Relaxed structures: Pnma LaYO3(001) on Fm-3m HfO2(110)

1 cell of LaYO3(001) on 3 of HfO2(110), with [100] along [1-1-2]; the film is strained by +2.8% and +1.6% in the plane and −1.8% along its normal. The learned potential PET-MAD placed the film on the substrate, for up to three pairs of terminations. DFT then relaxed up to 6 Å on each side of the interface, with the rest of the substrate held and the rest of the film rigid, and the same atoms of each slab alone.

The interface (33 Hf, 14 La, 108 O and 14 Y atoms), relaxed in r2SCAN+rVV10:
169
Lattice="3.5624 5.0379 0 -7.1247 5.0379 0 0 0 51.84" pbc="T T F"
O -5.343 3.824 6.658
O -1.781 3.824 6.658
O 1.782 3.824 6.658
O -5.343 6.25 6.661
O -1.781 6.25 6.661
O 1.782 6.25 6.661
Hf -3.561 5.034 6.916
Hf 0.001 5.034 6.916
Hf -3.561 10.072 6.916
Hf -1.779 2.517 8.313
Hf -5.342 7.554 8.313
Hf -1.779 7.554 8.313
O 0.001 1.262 8.485
O -3.56 3.763 8.484
O 0.002 3.763 8.484
O -3.561 6.3 8.485
O 0.001 6.3 8.485
O -3.56 8.801 8.484
Hf -0.001 0 10.337
O -1.78 1.262 10.265
O -5.343 3.783 10.265
O -1.781 3.783 10.265
O 1.782 3.783 10.265
Hf -3.563 5.038 10.337
Hf -0.001 5.038 10.337
O -5.343 6.3 10.265
O -1.78 6.3 10.265
O 0 1.26 12.051
Hf -1.781 2.519 12.051
Hf 1.781 2.519 12.051
O -3.562 3.778 12.051
O 0 3.779 12.051
O -3.562 6.297 12.051
O 0 6.297 12.051
Hf -1.781 7.557 12.051
O -3.562 8.816 12.051
Hf 0 0 13.832
O -1.781 1.259 13.832
O -5.344 3.778 13.832
O -1.781 3.778 13.832
O 1.781 3.779 13.832
Hf -3.562 5.038 13.832
Hf 0 5.038 13.832
O -5.343 6.297 13.832
O -1.781 6.297 13.832
O 0 1.26 15.613
Hf -1.781 2.519 15.613
Hf 1.781 2.519 15.613
O -3.562 3.778 15.613
O 0 3.779 15.613
O -3.562 6.297 15.613
O 0 6.297 15.613
Hf -1.781 7.557 15.613
O -3.562 8.816 15.613
Hf 0 0 17.394
O -1.781 1.259 17.394
O -5.344 3.778 17.394
O -1.781 3.778 17.394
O 1.781 3.779 17.394
Hf -3.562 5.038 17.394
Hf 0 5.038 17.394
O -5.343 6.297 17.394
O -1.781 6.297 17.394
O 0 1.26 19.175
Hf -1.781 2.519 19.175
Hf 1.781 2.519 19.175
O -3.562 3.778 19.175
O 0 3.779 19.175
O -3.562 6.297 19.175
O 0 6.297 19.175
Hf -1.781 7.557 19.175
O -3.562 8.816 19.175
O 1.808 6.03 20.698
Hf -3.572 4.944 20.907
Hf 0.069 5.06 20.93
O -1.716 8.672 20.864
Hf -0.005 0.007 20.976
O -1.908 3.564 21.02
O -5.366 6.177 21.031
O 1.808 3.638 21.098
O -1.811 6.151 21.096
O 0.222 6.482 22.61
Hf -1.711 7.582 22.701
O -0.267 1.448 22.781
Hf 1.519 2.516 22.815
O -0.222 3.967 22.788
O -3.677 4.048 22.854
O -3.679 6.717 22.922
O -2.946 9.21 22.865
Hf -1.904 2.805 23.131
O 1.869 4.123 24.008
Hf 0.053 5.213 24.397
O -1.521 6.576 24.444
Hf 0.024 0.072 24.533
Hf -3.607 5.481 24.542
O -1.992 4.121 24.744
O -5.645 6.652 24.762
O -1.859 1.46 24.945
O -5.115 4.252 25.187
O 0.165 4.516 26.309
O -3.246 6.263 26.406
O -3.948 9.47 26.478
La -5.351 7.367 27.087
Y -2.007 8.277 27.059
La -1.977 4.265 27.218
Y 1.596 5.918 27.214
O 0.009 7.47 27.797
O -0.447 2.261 28.133
O -5.17 5.154 28.355
O -3.321 7.766 28.844
O 1.369 4.773 29.064
O -1.74 4.983 29.377
La -3.527 9.877 29.893
Y -3.789 5.9 29.997
Y -0.107 3.382 30.074
La -0.333 6.875 30.199
O -5.737 6.882 30.784
O -4.308 4.008 31.147
O -1.752 2.288 31.184
O 0.006 4.799 31.779
O -2.513 6.536 31.808
O -3.947 9.385 32.17
La -2.142 4.393 32.791
Y 1.61 5.91 32.919
Y -1.953 8.428 32.923
La -5.329 7.428 33.049
O 0.038 7.471 33.671
O -4.959 5.287 34.035
O -0.353 1.995 34.056
O 1.431 4.507 34.662
O -3.174 7.805 34.689
O -1.744 4.953 35.049
La -3.546 9.946 35.673
Y -0.171 3.392 35.801
Y -3.734 5.911 35.8
La -0.36 6.913 35.931
O -5.729 6.867 36.551
O -1.771 2.272 36.938
O -4.29 4.017 36.917
O 0.006 4.799 37.54
O -2.513 6.536 37.568
O -3.947 9.385 37.93
La -2.142 4.393 38.552
Y 1.61 5.91 38.68
Y -1.953 8.428 38.684
La -5.329 7.428 38.81
O 0.038 7.471 39.431
O -0.353 1.995 39.816
O -4.959 5.287 39.796
O 1.431 4.507 40.423
O -3.174 7.805 40.449
O -1.752 4.935 40.854
La -3.518 9.998 41.399
Y -0.17 3.419 41.584
Y -3.706 5.925 41.585
La -0.376 6.898 41.747
O -5.696 6.912 42.328
O -1.583 1.841 42.381
O -4.723 4.074 42.39
O 0.006 4.845 43.356
O -2.431 6.567 43.365
O -3.978 9.347 44.138
Y 1.745 6.11 44.33
Y -1.812 8.63 44.338
La -5.387 7.348 44.532
O -3.377 2.64 44.58
La -2.026 4.545 44.628
O -0.473 2.601 45.172
O -4.38 5.365 45.184

The strained slab of Pnma LaYO3(001) alone (14 La, 42 O and 14 Y atoms), relaxed in r2SCAN+rVV10:
70
Lattice="3.5624 5.0379 0 -7.1247 5.0379 0 0 0 32" pbc="T T F"
O 0.143 4.227 6.621
O -3.056 6.486 6.624
La -5.416 7.318 7.211
O -4.066 9.223 7.179
La -2.059 4.503 7.272
Y 1.498 5.745 7.473
Y -2.077 8.269 7.478
O -3.492 2.479 7.715
O -0.366 1.976 8.434
O -5.018 5.259 8.437
O 1.268 4.934 9.404
O -2.765 7.782 9.41
O -1.747 4.952 9.466
La -3.529 9.982 10.075
Y -0.169 3.39 10.219
Y -3.746 5.914 10.221
La -0.37 6.889 10.405
O -5.707 6.909 10.923
O -1.75 2.316 11.389
O -4.234 4.056 11.382
O 0.007 4.806 11.974
O -2.512 6.543 12.002
O -3.946 9.392 12.364
La -2.14 4.4 12.986
Y 1.611 5.917 13.113
Y -1.952 8.435 13.117
La -5.328 7.435 13.243
O 0.039 7.478 13.865
O -4.958 5.294 14.229
O -0.352 2.002 14.25
O 1.433 4.514 14.857
O -3.173 7.812 14.883
O -1.743 4.96 15.243
La -3.545 9.953 15.867
Y -0.17 3.399 15.996
Y -3.733 5.918 15.994
La -0.359 6.92 16.125
O -5.727 6.874 16.745
O -1.77 2.279 17.132
O -4.289 4.024 17.112
O 0.007 4.806 17.734
O -2.512 6.543 17.762
O -3.946 9.392 18.125
La -2.14 4.4 18.746
Y 1.611 5.917 18.874
Y -1.952 8.435 18.878
La -5.328 7.435 19.004
O 0.039 7.478 19.626
O -0.352 2.002 20.011
O -4.958 5.294 19.99
O 1.433 4.514 20.617
O -3.173 7.812 20.644
O -1.751 4.942 21.048
La -3.517 10.005 21.593
Y -0.169 3.426 21.778
Y -3.705 5.932 21.779
La -0.374 6.905 21.941
O -5.695 6.919 22.522
O -1.582 1.848 22.575
O -4.722 4.081 22.584
O 0.007 4.852 23.55
O -2.43 6.574 23.559
O -3.977 9.354 24.332
Y 1.746 6.117 24.525
Y -1.811 8.636 24.532
La -5.386 7.355 24.727
O -3.375 2.647 24.774
La -2.025 4.552 24.822
O -0.472 2.608 25.366
O -4.379 5.372 25.379
